Relaxed point defects in Cd2Sb2O7 (Imma)

Each is one defect in a periodic cell, named by the atoms that it adds and removes. Nearby atoms may have rearranged, and its site needn't be the most stable one. Unless it was free, the lattice is the bulk crystal's, which may come from another functional.

O in place of one Cd atom (Cd15O57Sb16, charge +2), loosely relaxed in r2SCAN+rVV10:
88
Lattice="7.2277 0 -7.3573 7.2277 0 7.3573 7.2277 -10.2015 0" pbc="T T T"
O 10.866 -4.152 -5.668
Cd 9.033 -2.509 -5.704
Sb 12.728 -7.617 -5.514
O 7.219 -1.107 -5.373
O 10.879 -7.96 -5.064
O 13.013 -9.066 -4.29
O 15.984 -9.058 -4.164
O 8.852 -6.319 -4.135
O 12.855 -6.31 -4.115
Cd 10.843 -10.136 -3.715
Sb 7.332 -5.11 -3.67
Cd 10.828 -5.112 -3.676
Sb 14.396 -5.109 -3.67
Cd 10.844 -0.072 -3.658
Sb 7.233 -0.03 -3.69
O 8.858 -3.917 -3.192
O 12.85 -3.918 -3.22
O 5.674 -1.164 -3.192
O 8.703 -1.221 -3.182
O 10.879 -2.236 -2.283
O 14.409 -9.187 -1.981
Cd 16.203 -7.625 -1.909
O 7.345 -6.079 -1.93
O 14.356 -6.059 -1.921
Sb 5.405 -2.579 -1.864
O 10.857 -9.194 -1.756
Sb 9.007 -2.568 -1.808
Sb 12.729 -2.591 -1.841
O 18.048 -9.256 -1.703
Cd 9.031 -7.692 -1.656
Cd 12.618 -7.619 -1.718
O 10.861 -6.044 -1.67
O 14.481 -2.667 -1.09
O 7.196 -2.611 -1.128
O 5.129 -3.984 -0.519
O 16.59 -3.943 -0.526
O 2.19 -1.261 -0.46
O 5.092 -1.232 -0.46
O 9.337 -3.87 -0.404
O 9.155 -1.207 -0.401
O 12.283 -3.731 -0.341
O 12.455 -1.047 -0.326
Sb 10.821 -10.197 -0.007
Sb 17.814 -10.198 -0.012
Cd 7.255 -5.117 0.005
Cd 14.483 -5.088 0.012
Cd 7.103 -0.001 -0.006
O 13.37 -0.002 0.002
Sb 10.839 -5.052 0.063
O 19.69 -9.136 0.305
O 12.321 -8.957 0.442
O 16.399 -8.96 0.365
O 9.426 -8.92 0.444
O 5.053 -6.463 0.356
O 16.561 -6.305 0.434
O 12.356 -6.206 0.539
O 9.361 -6.239 0.552
O 14.425 -7.585 1.127
O 7.255 -7.527 1.095
Cd 5.393 -2.584 1.719
O 3.628 -1.004 1.738
O 10.811 -0.94 1.677
Sb 16.238 -7.636 1.806
O 10.825 -4.052 1.804
Sb 9.049 -7.661 1.859
Sb 12.634 -7.627 1.864
O 7.127 -4.155 1.941
Cd 8.976 -2.585 1.91
O 14.582 -4.134 1.952
Cd 12.68 -2.621 1.968
O 7.182 -1.03 1.961
O 10.845 -7.532 2.625
O 15.937 -9.018 3.141
O 12.905 -9.06 3.17
O 8.634 -6.361 3.283
O 13.061 -6.342 3.283
Sb 14.462 -10.187 3.674
Cd 10.818 -5.104 3.685
O 8.633 -3.861 4.096
O 13.061 -3.88 4.091
O 8.758 -1.165 4.144
O 5.79 -1.163 4.265
O 10.843 -2.688 4.736
O 14.454 -9.106 5.351
Cd 12.679 -7.589 5.395
Sb 9.047 -2.542 5.5
O 10.819 -6.145 5.572
Sb 10.839 -5.141 7.31

O in place of one Cd atom (Cd15O57Sb16, charge -2), loosely relaxed in r2SCAN+rVV10:
88
Lattice="7.2277 0 -7.3573 7.2277 0 7.3573 7.2277 -10.2015 0" pbc="T T T"
Sb 10.799 -5.029 -7.217
Cd 8.983 -2.481 -5.625
Sb 12.637 -7.676 -5.506
O 10.8 -4.044 -5.478
O 7.223 -1.141 -5.456
O 10.825 -7.708 -4.737
O 12.935 -9.17 -4.322
O 15.939 -9.157 -4.308
O 12.962 -6.474 -3.975
O 8.695 -6.43 -3.978
Sb 7.211 -0.117 -3.802
Sb 7.213 -5.153 -3.578
Cd 10.809 -5.097 -3.575
Sb 14.439 -5.214 -3.531
O 5.692 -1.276 -3.254
O 8.736 -1.253 -3.234
O 8.726 -3.966 -3.133
O 12.908 -4.132 -2.967
O 10.831 -2.645 -2.534
O 14.431 -9.259 -2.088
O 10.883 -9.181 -1.84
O 17.987 -9.185 -1.84
Cd 12.641 -7.686 -1.829
Cd 16.23 -7.697 -1.845
O 14.44 -6.214 -1.781
O 7.227 -5.934 -1.783
Sb 5.397 -2.565 -1.824
Sb 9.026 -2.563 -1.825
Sb 12.645 -2.558 -1.828
Cd 9.108 -7.52 -1.664
O 10.849 -6.035 -1.585
O 14.44 -2.656 -1.128
O 7.212 -2.559 -1.114
O 2.165 -1.132 -0.603
O 5.121 -1.111 -0.552
O 12.268 -1.127 -0.604
O 9.307 -1.125 -0.534
O 5.056 -3.789 -0.321
O 9.364 -3.801 -0.334
O 12.309 -3.788 -0.308
O 16.566 -3.792 -0.308
Cd 14.439 -10.183 -0.124
Sb 10.826 -10.139 -0.081
Sb 18.053 -10.142 -0.08
Cd 14.443 -5.111 0.082
Sb 10.853 -5.03 0.14
Cd 7.212 -5.076 0.165
O 9.476 -8.791 0.343
O 19.397 -8.785 0.339
O 12.341 -8.906 0.379
O 16.536 -8.912 0.383
O 12.329 -6.21 0.653
O 16.553 -6.209 0.657
O 5.085 -6.144 0.679
O 9.341 -6.145 0.681
O 14.441 -7.611 1.183
O 7.212 -7.464 1.17
O 3.599 -0.933 1.647
O 10.832 -0.933 1.65
Cd 12.676 -2.467 1.718
O 7.216 -1.112 1.727
Cd 5.362 -2.573 1.8
Cd 9.063 -2.57 1.794
Sb 9.015 -7.675 1.853
Sb 12.637 -7.683 1.902
Sb 16.246 -7.683 1.901
O 10.848 -4.043 1.876
O 14.427 -4.208 2.042
O 7.212 -4.156 2.135
O 10.828 -7.715 2.619
O 12.954 -9.206 3.082
O 15.925 -9.196 3.095
O 8.696 -6.467 3.382
O 12.963 -6.438 3.385
Sb 7.213 -0.226 3.483
Cd 3.598 -0.016 3.62
Cd 10.826 -0.022 3.625
Cd 10.836 -5.087 3.785
O 5.726 -1.501 3.895
O 8.709 -1.49 3.9
O 12.921 -3.992 4.253
O 8.738 -4.127 4.388
O 10.821 -2.658 4.824
O 14.423 -9.955 5.387
O 14.434 -8.502 5.422
Sb 9.008 -2.559 5.531
Cd 12.538 -7.514 5.694
O 10.804 -6.033 5.773

O in place of one Cd atom (Cd15O57Sb16, charge -4), loosely relaxed in r2SCAN+rVV10:
88
Lattice="7.2277 0 -7.3573 7.2277 0 7.3573 7.2277 -10.2015 0" pbc="T T T"
O 10.773 -4.06 -5.654
Cd 9.025 -2.642 -5.634
O 7.335 -1.074 -5.626
Sb 12.704 -7.653 -5.436
O 10.941 -7.627 -4.621
O 13.021 -9.073 -4.096
O 15.858 -9.097 -4.119
O 13.058 -6.281 -4.056
O 8.789 -6.336 -4.027
Sb 7.217 -0.246 -3.851
O 12.854 -3.599 -3.751
O 5.663 -1.556 -3.751
Sb 7.239 -5.137 -3.659
Cd 10.871 -5.016 -3.684
Cd 10.817 -0.028 -3.602
O 8.808 -1.424 -3.455
O 8.769 -4.016 -3.126
O 10.908 -2.651 -2.511
O 14.052 -4.691 -1.975
O 6.819 -0.385 -1.987
Cd 12.484 -7.662 -1.898
O 7.248 -6.176 -1.924
Sb 12.792 -2.729 -1.915
Sb 9.081 -2.558 -1.859
Sb 5.56 -2.386 -1.905
Cd 9.036 -7.654 -1.819
O 10.823 -9.262 -1.728
O 18.263 -9.295 -1.709
O 10.827 -6.047 -1.712
O 14.472 -7.634 -1.346
O 7.295 -2.82 -1.124
O 14.523 -2.274 -1.131
O 16.552 -4.005 -0.593
O 9.322 -1.092 -0.602
O 12.339 -1.318 -0.468
O 12.3 -3.865 -0.387
O 5.098 -3.766 -0.441
O 9.439 -3.819 -0.384
O 2.209 -1.276 -0.399
O 5.086 -1.225 -0.393
Cd 14.65 -9.539 -0.205
Cd 14.636 -5.749 -0.185
Cd 7.194 -5.033 -0.128
Sb 3.68 -5.058 -0.007
Sb 10.91 -0.043 -0.027
Sb 10.852 -10.199 0.05
Sb 10.85 -5.107 0.064
O 9.369 -8.981 0.513
O 12.323 -8.981 0.53
O 9.362 -6.319 0.524
O 16.728 -9.019 0.622
O 19.597 -9.029 0.567
O 12.338 -6.301 0.556
O 16.712 -6.28 0.631
O 5.159 -6.228 0.62
O 7.243 -7.668 1.139
O 14.507 -7.674 1.415
Cd 12.685 -2.71 1.642
O 7.341 -4.028 1.75
Cd 9.035 -2.461 1.735
Cd 5.462 -2.39 1.658
O 10.8 -1.046 1.687
O 10.87 -4.181 1.81
O 3.642 -0.925 1.796
Sb 8.999 -7.657 1.949
Sb 12.622 -7.658 1.916
Sb 16.382 -7.656 1.945
O 14.491 -4.289 1.91
O 7.275 -0.819 1.883
O 10.803 -7.649 2.655
O 8.633 -6.223 3.244
O 12.925 -9.007 3.278
O 16.044 -8.997 3.315
O 12.937 -6.333 3.299
Sb 7.219 -4.874 3.517
Sb 14.475 -10.18 3.674
Cd 10.878 -0.118 3.673
Cd 10.817 -5.115 3.761
O 8.825 -3.711 3.919
O 8.764 -1.121 4.195
O 12.992 -4.003 4.3
O 5.786 -1.142 4.253
O 10.908 -2.421 4.845
O 14.48 -9.142 5.406
Cd 12.6 -7.662 5.497
Sb 9.08 -2.55 5.495
O 11.046 -6.019 5.677
Cd 7.193 -0.058 7.219

O in place of one Cd atom (Cd15O57Sb16, charge +1, atomic moments summing to 0.9 μB), loosely relaxed in r2SCAN+rVV10:
88
Lattice="7.2277 0 -7.3573 7.2277 0 7.3573 7.2277 -10.2015 0" pbc="T T T"
O 10.871 -4.159 -5.663
Cd 9.036 -2.509 -5.713
Sb 12.726 -7.629 -5.52
O 7.209 -1.127 -5.353
O 10.879 -7.947 -5.052
O 13.011 -9.065 -4.284
O 15.979 -9.062 -4.178
O 8.848 -6.321 -4.132
O 12.86 -6.31 -4.124
Cd 10.84 -10.134 -3.715
Sb 7.327 -5.109 -3.669
Cd 10.828 -5.112 -3.674
Sb 14.395 -5.108 -3.669
Cd 10.841 -0.076 -3.658
Sb 7.231 -0.031 -3.681
O 8.855 -3.915 -3.193
O 12.855 -3.918 -3.208
O 5.671 -1.158 -3.178
O 8.708 -1.216 -3.173
O 10.879 -2.249 -2.295
O 14.42 -9.189 -1.976
Cd 16.204 -7.633 -1.903
O 7.332 -6.063 -1.929
O 14.363 -6.059 -1.923
Sb 5.405 -2.579 -1.862
O 10.859 -9.209 -1.758
Sb 9.01 -2.566 -1.809
Sb 12.727 -2.578 -1.835
O 18.032 -9.266 -1.714
Cd 9.028 -7.696 -1.652
Cd 12.616 -7.627 -1.728
O 10.863 -6.04 -1.673
O 14.483 -2.667 -1.088
O 7.198 -2.616 -1.129
O 5.127 -3.984 -0.52
O 16.592 -3.943 -0.524
O 2.193 -1.266 -0.456
O 5.096 -1.24 -0.452
O 9.339 -3.867 -0.403
O 9.17 -1.213 -0.399
O 12.282 -3.732 -0.344
O 12.456 -1.068 -0.303
Sb 10.827 -10.197 -0.008
Cd 14.338 -10.2 -0.005
Sb 17.833 -10.198 -0.012
Cd 7.25 -5.113 0.006
Cd 14.479 -5.089 0.01
O 13.381 0.001 0.002
Sb 10.84 -5.051 0.056
O 19.686 -9.117 0.28
O 16.416 -8.953 0.363
O 9.43 -8.912 0.436
O 12.325 -8.949 0.433
O 5.052 -6.461 0.36
O 16.562 -6.306 0.436
O 12.355 -6.205 0.541
O 9.36 -6.235 0.553
O 14.427 -7.584 1.128
O 7.256 -7.53 1.092
Cd 5.392 -2.574 1.727
O 3.631 -0.99 1.737
O 10.796 -0.932 1.688
Sb 16.239 -7.639 1.809
O 10.825 -4.056 1.804
Sb 9.047 -7.66 1.856
Sb 12.634 -7.628 1.863
O 7.134 -4.155 1.945
Cd 8.976 -2.575 1.904
O 14.571 -4.148 1.952
Cd 12.681 -2.624 1.96
O 7.193 -1.026 1.956
O 10.842 -7.529 2.621
O 15.942 -9.024 3.133
O 12.898 -9.067 3.155
O 8.634 -6.364 3.283
O 13.055 -6.348 3.287
Sb 14.459 -10.185 3.666
Cd 10.818 -5.104 3.687
O 8.636 -3.861 4.097
O 13.052 -3.875 4.086
O 8.75 -1.164 4.154
O 5.787 -1.167 4.254
O 10.841 -2.687 4.74
O 14.44 -9.088 5.329
Cd 12.681 -7.591 5.402
Sb 9.047 -2.542 5.502
O 10.819 -6.142 5.574
Sb 10.839 -5.141 7.317

O in place of one Cd atom (Cd15O57Sb16, charge -1, atomic moments summing to 0.9 μB), loosely relaxed in r2SCAN+rVV10:
88
Lattice="7.2277 0 -7.3573 7.2277 0 7.3573 7.2277 -10.2015 0" pbc="T T T"
Sb 10.785 -5.011 -7.195
Cd 8.978 -2.479 -5.607
Sb 12.638 -7.672 -5.512
O 10.786 -4.036 -5.456
O 7.217 -1.144 -5.499
O 10.825 -7.737 -4.744
O 12.935 -9.186 -4.355
O 15.942 -9.18 -4.347
O 12.959 -6.477 -3.974
O 8.694 -6.48 -3.929
Sb 7.211 -0.132 -3.837
Cd 10.826 -5.091 -3.562
Sb 7.212 -5.191 -3.549
Sb 14.44 -5.214 -3.534
O 5.701 -1.315 -3.291
O 8.724 -1.308 -3.284
O 12.912 -4.126 -2.97
O 8.726 -4.048 -3.041
O 10.832 -2.651 -2.546
O 14.435 -9.264 -2.129
O 10.876 -9.139 -1.861
O 18 -9.142 -1.862
Cd 12.658 -7.683 -1.844
Cd 16.22 -7.685 -1.849
O 14.44 -6.203 -1.776
O 7.216 -6.067 -1.751
Sb 5.396 -2.567 -1.825
Sb 9.028 -2.566 -1.824
Sb 12.64 -2.564 -1.827
Cd 9.151 -7.461 -1.65
O 10.883 -6.007 -1.563
O 7.212 -2.557 -1.111
O 14.439 -2.64 -1.139
O 2.138 -1.064 -0.68
O 12.287 -1.065 -0.679
O 5.114 -1.082 -0.595
O 9.311 -1.089 -0.586
O 5.045 -3.767 -0.301
O 9.376 -3.774 -0.305
O 12.314 -3.757 -0.285
O 16.564 -3.757 -0.285
Cd 14.441 -10.185 -0.173
Sb 10.821 -10.123 -0.104
Sb 18.059 -10.122 -0.104
Cd 14.441 -5.1 0.098
Cd 7.213 -5.069 0.162
Sb 10.866 -5.012 0.163
O 9.468 -8.761 0.306
O 19.41 -8.756 0.302
O 12.342 -8.905 0.384
O 16.536 -8.907 0.384
O 12.342 -6.185 0.697
O 16.538 -6.187 0.693
O 5.077 -6.132 0.681
O 9.348 -6.134 0.681
O 14.44 -7.622 1.199
O 7.212 -7.451 1.161
O 3.593 -0.926 1.618
O 10.835 -0.922 1.619
Cd 12.676 -2.471 1.744
O 7.212 -1.14 1.665
Sb 9.013 -7.672 1.846
Cd 5.348 -2.583 1.789
Cd 9.076 -2.578 1.784
Sb 12.635 -7.687 1.908
Sb 16.245 -7.688 1.906
O 10.863 -4.032 1.899
O 7.21 -4.154 2.134
O 14.436 -4.229 2.088
O 10.827 -7.739 2.614
O 12.978 -9.197 3.13
O 15.9 -9.194 3.132
O 8.697 -6.472 3.382
O 12.961 -6.484 3.432
Sb 7.212 -0.264 3.393
Cd 3.576 -0.018 3.608
Cd 10.846 -0.016 3.61
Cd 10.822 -5.085 3.795
O 5.737 -1.481 3.898
O 8.69 -1.477 3.898
O 12.924 -4.057 4.326
O 8.736 -4.122 4.386
O 10.819 -2.654 4.811
O 14.438 -9.996 5.438
Sb 9.01 -2.562 5.53
O 14.439 -8.645 5.555
Cd 12.5 -7.458 5.702
O 10.77 -6.006 5.792

O in place of one Cd atom (Cd15O57Sb16, charge -3, atomic moments summing to 0.8 μB), loosely relaxed in r2SCAN+rVV10:
88
Lattice="7.2277 0 -7.3573 7.2277 0 7.3573 7.2277 -10.2015 0" pbc="T T T"
Sb 12.682 -7.657 -5.558
O 10.843 -4.067 -5.634
Cd 9.055 -2.607 -5.563
O 7.249 -1.101 -5.552
O 10.929 -7.661 -4.711
O 12.996 -9.062 -4.258
O 15.892 -9.107 -4.282
O 13 -6.266 -4.242
O 8.807 -6.317 -4.046
Sb 7.21 -0.139 -3.809
Cd 17.997 -10.158 -3.68
Cd 10.889 -5.092 -3.697
Cd 3.66 -0.009 -3.694
O 12.914 -3.697 -3.491
O 5.685 -1.393 -3.46
O 8.741 -1.329 -3.366
O 8.738 -3.964 -3.176
O 10.851 -2.546 -2.561
O 14.209 -9.646 -2.078
O 14.19 -5.602 -2.068
Cd 12.855 -7.655 -1.925
O 7.249 -6.151 -1.926
Sb 9.046 -2.553 -1.865
Sb 12.674 -2.574 -1.884
Sb 5.447 -2.543 -1.877
Cd 9.099 -7.658 -1.831
O 10.899 -6.093 -1.754
O 18.205 -9.349 -1.723
O 10.915 -9.204 -1.748
O 7.247 -2.554 -1.165
O 14.475 -2.535 -1.17
O 14.626 -7.644 -0.652
O 9.383 -3.891 -0.467
O 12.353 -3.935 -0.524
O 16.561 -3.937 -0.513
O 2.169 -1.235 -0.459
O 5.13 -1.168 -0.528
O 9.34 -1.188 -0.498
O 5.133 -3.807 -0.402
O 12.356 -1.307 -0.407
Cd 7.254 -5.114 -0.056
Sb 10.878 -10.191 -0.016
Cd 14.595 -9.903 -0.011
Cd 14.599 -5.416 0.002
Sb 3.655 -5.072 -0.017
Sb 10.877 -5.121 -0.019
Sb 10.884 -0.042 -0.012
O 9.38 -8.986 0.424
O 9.386 -6.333 0.424
O 19.595 -9.023 0.452
O 5.137 -6.287 0.458
O 12.344 -9.021 0.566
O 12.34 -6.293 0.563
O 16.697 -6.251 0.644
O 16.687 -9.081 0.662
O 7.243 -7.648 1.031
O 14.481 -7.659 1.529
O 10.867 -4.137 1.725
O 3.643 -0.973 1.73
O 10.851 -1.047 1.732
Sb 9.008 -7.657 1.837
O 7.247 -4.022 1.79
Cd 12.67 -2.653 1.76
Cd 5.443 -2.459 1.761
Cd 9.054 -2.503 1.786
Sb 12.601 -7.655 1.921
Sb 16.364 -7.657 1.918
O 14.478 -4.232 1.926
O 7.255 -0.875 1.936
O 10.786 -7.66 2.615
O 8.667 -6.208 3.083
O 12.909 -8.99 3.305
O 16.029 -8.976 3.331
O 12.906 -6.31 3.295
Sb 7.209 -4.969 3.538
Sb 14.471 -10.145 3.705
Sb 14.47 -5.163 3.696
Cd 10.767 -5.143 3.676
O 8.733 -3.754 3.962
O 12.995 -3.98 4.207
O 5.76 -1.118 4.216
O 8.752 -1.122 4.203
O 10.854 -2.59 4.799
O 14.472 -9.161 5.445
Cd 12.554 -7.661 5.534
Sb 9.048 -2.559 5.488
O 10.995 -5.96 5.627
Cd 7.252 -0.025 7.302

O in place of one Sb atom (Cd16O57Sb15, charge +1, atomic moments summing to 3.4 μB), loosely relaxed in r2SCAN+rVV10:
88
Lattice="7.2277 0 -7.3573 7.2277 0 7.3573 7.2277 -10.2015 0" pbc="T T T"
O 7.21 -1.492 -5.885
O 10.921 -4.133 -5.594
Sb 12.644 -7.638 -5.484
Cd 9.149 -2.577 -5.493
O 10.862 -7.77 -4.729
O 8.757 -6.356 -4.093
O 12.98 -6.425 -4.013
O 12.906 -9.126 -3.809
O 15.951 -8.88 -3.838
O 6.425 -0.065 -3.837
Cd 10.766 -0.015 -3.682
Cd 10.838 -5.05 -3.639
Sb 14.471 -5.125 -3.623
O 5.549 -1.115 -3.585
O 8.825 -1.272 -3.542
O 8.728 -3.952 -3.212
O 12.979 -3.921 -3.209
O 10.885 -2.678 -2.583
Sb 9.046 -2.451 -2.007
Cd 8.984 -7.609 -1.903
O 7.206 -6.069 -1.935
O 14.48 -5.996 -1.879
Sb 5.413 -2.552 -1.878
Cd 16.376 -7.59 -1.757
Sb 12.656 -2.57 -1.819
O 10.707 -9.12 -1.725
O 18.205 -9.146 -1.702
Cd 12.534 -7.5 -1.682
O 10.755 -6.038 -1.725
O 14.415 -8.717 -1.497
O 7.226 -2.323 -1.295
O 14.469 -2.615 -1.117
O 5.126 -1.016 -0.76
O 9.351 -1.051 -0.69
O 9.278 -3.786 -0.482
O 2.136 -1.171 -0.526
O 12.339 -1.192 -0.485
O 12.28 -3.882 -0.413
O 16.668 -3.86 -0.443
O 5.185 -3.833 -0.435
Sb 10.842 -10.18 -0.031
Sb 18.082 -10.199 -0.005
Cd 7.247 -10.113 -0.01
Sb 3.685 -5.074 0.016
Cd 7.267 -5.099 0.001
Sb 10.737 -5.065 0
Cd 14.479 -5.092 0.027
Cd 7.248 -0.122 -0.047
O 12.316 -8.959 0.427
O 16.607 -8.974 0.455
O 5.164 -6.308 0.493
O 9.286 -6.345 0.499
O 12.256 -6.272 0.463
O 16.669 -6.288 0.496
O 9.319 -9.134 0.666
O 19.606 -9.138 0.694
O 14.463 -7.555 1.101
O 7.227 -7.778 1.248
Cd 12.542 -2.691 1.715
O 3.764 -1.019 1.654
O 10.729 -1.04 1.696
Sb 12.65 -7.634 1.812
Sb 16.272 -7.65 1.832
O 10.741 -4.142 1.757
Sb 9.047 -7.698 1.932
O 14.468 -4.217 1.942
Cd 8.989 -2.596 1.88
O 7.207 -1.049 1.919
O 7.224 -4.204 1.973
Cd 5.444 -2.59 1.961
O 10.867 -7.603 2.584
O 15.885 -9.034 3.149
O 12.929 -9.033 3.152
O 12.966 -6.328 3.245
O 8.733 -6.363 3.321
Cd 17.85 -10.179 3.668
Cd 10.851 -5.128 3.676
Sb 14.469 -5.124 3.664
Sb 7.175 -0.02 3.653
O 8.758 -3.904 4.131
O 12.979 -3.847 4.085
O 5.701 -1.218 4.143
O 8.669 -1.221 4.133
O 10.859 -2.519 4.724
O 14.436 -9.193 5.379
Cd 12.671 -7.632 5.385
Sb 9.049 -2.556 5.516
O 10.924 -6.034 5.638

O in place of one Sb atom (Cd16O57Sb15, charge -1, atomic moments summing to 1.7 μB), loosely relaxed in r2SCAN+rVV10:
88
Lattice="7.2277 0 -7.3573 7.2277 0 7.3573 7.2277 -10.2015 0" pbc="T T T"
O 7.199 -1.443 -5.82
O 10.882 -4.111 -5.619
Sb 12.663 -7.708 -5.446
Cd 9.112 -2.575 -5.434
O 10.854 -7.732 -4.731
O 8.737 -6.393 -4.062
O 12.992 -6.37 -4.073
O 16.008 -8.808 -3.869
O 12.833 -9.081 -3.83
Cd 17.801 -10.198 -3.687
Cd 10.844 -5.063 -3.664
O 6.487 -0.036 -3.728
O 5.57 -1.157 -3.56
O 8.802 -1.402 -3.493
O 12.974 -3.895 -3.241
O 8.74 -4.08 -3.081
O 10.877 -2.747 -2.538
Sb 9.033 -2.511 -1.964
Cd 16.352 -7.611 -1.931
O 7.168 -6.118 -1.903
O 14.528 -5.962 -1.949
Sb 5.433 -2.498 -1.914
Cd 9.002 -7.612 -1.82
Cd 12.574 -7.534 -1.771
Sb 12.653 -2.575 -1.826
O 10.709 -9.154 -1.71
O 18.197 -9.2 -1.711
O 10.817 -6.053 -1.739
O 14.439 -8.73 -1.531
O 7.224 -2.441 -1.211
O 14.468 -2.598 -1.124
O 9.328 -1.084 -0.654
O 5.14 -1.049 -0.668
O 16.632 -3.919 -0.517
O 5.125 -3.842 -0.501
O 2.158 -1.215 -0.48
O 12.319 -1.228 -0.465
O 12.331 -3.912 -0.43
O 9.319 -3.803 -0.421
Sb 10.842 -10.179 -0.006
Cd 7.254 -10.145 -0.003
Sb 3.669 -5.094 0.005
Cd 7.254 -5.108 0.003
Sb 10.785 -5.096 0.005
Cd 14.495 -5.1 0.006
Cd 7.257 -0.068 -0.021
Sb 10.841 -0.01 -0.01
O 12.326 -8.96 0.44
O 9.322 -6.385 0.437
O 12.328 -6.278 0.443
O 16.611 -8.973 0.462
O 5.124 -6.338 0.524
O 16.636 -6.27 0.526
O 9.327 -9.104 0.637
O 19.597 -9.129 0.632
O 14.468 -7.588 1.119
O 7.225 -7.739 1.202
O 10.819 -4.139 1.748
O 3.746 -0.991 1.691
O 10.708 -1.031 1.693
Sb 16.277 -7.655 1.846
Sb 12.652 -7.63 1.821
Cd 12.572 -2.654 1.763
Cd 9.002 -2.588 1.824
O 7.168 -4.099 1.91
Cd 5.419 -2.535 1.908
O 7.206 -1.012 1.934
Sb 9.031 -7.692 1.965
O 14.528 -4.232 1.961
O 10.877 -7.482 2.544
O 8.749 -6.133 3.103
O 12.914 -9.01 3.183
O 15.89 -9.041 3.16
O 12.976 -6.322 3.247
Cd 17.9 -10.195 3.672
Sb 7.242 -5.064 3.667
Cd 10.851 -5.13 3.671
Sb 14.468 -5.147 3.696
Sb 7.162 -0.005 3.67
O 12.989 -3.86 4.096
O 8.732 -3.813 4.065
O 5.686 -1.21 4.152
O 8.669 -1.168 4.178
O 10.854 -2.495 4.728
O 14.434 -9.199 5.405
Cd 12.649 -7.672 5.445
Sb 9.05 -2.546 5.506
O 10.89 -6.079 5.629

O in place of one Sb atom (Cd16O57Sb15, charge -3), loosely relaxed in r2SCAN+rVV10:
88
Lattice="7.2277 0 -7.3573 7.2277 0 7.3573 7.2277 -10.2015 0" pbc="T T T"
O 10.813 -4.104 -5.627
Cd 9.039 -2.487 -5.562
Sb 12.637 -7.643 -5.536
O 7.149 -0.968 -5.458
O 10.839 -7.726 -4.828
O 13.025 -8.991 -4.196
O 12.888 -6.3 -4.15
O 8.742 -6.421 -4.048
O 16.072 -9.201 -3.726
Cd 10.807 -5.157 -3.699
Sb 14.361 -5.088 -3.684
Sb 7.248 -0.03 -3.656
Sb 7.313 -5.137 -3.579
O 8.396 -1.637 -3.384
O 5.66 -1.181 -3.226
O 12.863 -3.974 -3.135
O 8.85 -4.181 -2.824
O 10.828 -2.434 -2.596
O 14.523 -6.134 -1.989
O 14.253 -9.263 -1.88
Cd 16.269 -7.814 -1.935
Sb 12.627 -2.529 -1.854
O 10.843 -9.216 -1.81
O 18.288 -9.161 -1.792
Cd 12.629 -7.664 -1.809
O 7.172 -6.136 -1.841
Sb 5.432 -2.548 -1.826
Sb 9.043 -2.515 -1.806
O 11.025 -6.035 -1.724
Cd 9.089 -7.59 -1.375
O 14.471 -2.58 -1.236
O 7.232 -2.594 -1.018
O 9.296 -0.879 -0.78
O 16.517 -3.95 -0.5
O 5.075 -3.914 -0.469
O 2.158 -1.316 -0.513
O 5.055 -1.189 -0.472
O 12.382 -1.157 -0.515
O 12.394 -3.838 -0.402
O 9.607 -3.489 -0.235
Sb 18.124 -10.141 -0.088
Cd 7.342 -10.165 -0.011
Sb 10.753 -10.15 -0.03
Cd 14.4 -10.151 0.046
Cd 14.449 -5.117 0.02
Sb 18.027 -5.108 -0.015
Sb 10.871 -5.049 0.043
Cd 7.315 -5.056 0.068
O 16.694 -8.825 0.316
O 9.32 -6.088 0.308
O 9.268 -9.04 0.403
O 12.265 -8.957 0.445
O 5.032 -6.327 0.438
O 19.686 -9.012 0.456
O 12.415 -6.217 0.527
O 16.504 -6.201 0.587
O 14.428 -7.734 1.12
O 7.256 -7.323 1.115
O 10.795 -0.953 1.625
O 3.597 -0.995 1.713
Sb 16.24 -7.667 1.831
O 10.96 -4.11 1.849
Cd 5.367 -2.492 1.791
Sb 12.583 -7.638 1.867
Cd 9.071 -2.594 1.901
Cd 12.694 -2.583 1.942
O 7.271 -1.041 1.88
O 14.63 -4.128 2.037
O 7.087 -4.01 1.977
O 8.132 -7.487 2.296
O 10.899 -7.588 2.725
O 8.544 -6.215 2.796
O 16.006 -9.165 3.028
O 13.045 -9.066 3.142
O 13.094 -6.319 3.247
Cd 10.879 -9.939 3.497
Cd 18.1 -10.144 3.593
Cd 10.806 -5.429 3.556
Sb 7.277 -0.06 3.633
O 5.796 -1.291 4.046
O 8.784 -1.295 4.05
O 8.74 -4.008 4.077
O 13.088 -3.872 4.168
O 10.871 -2.683 4.766
O 14.531 -9.276 5.344
Cd 12.708 -7.642 5.438
Sb 9.064 -2.627 5.451
O 10.737 -6.12 5.626
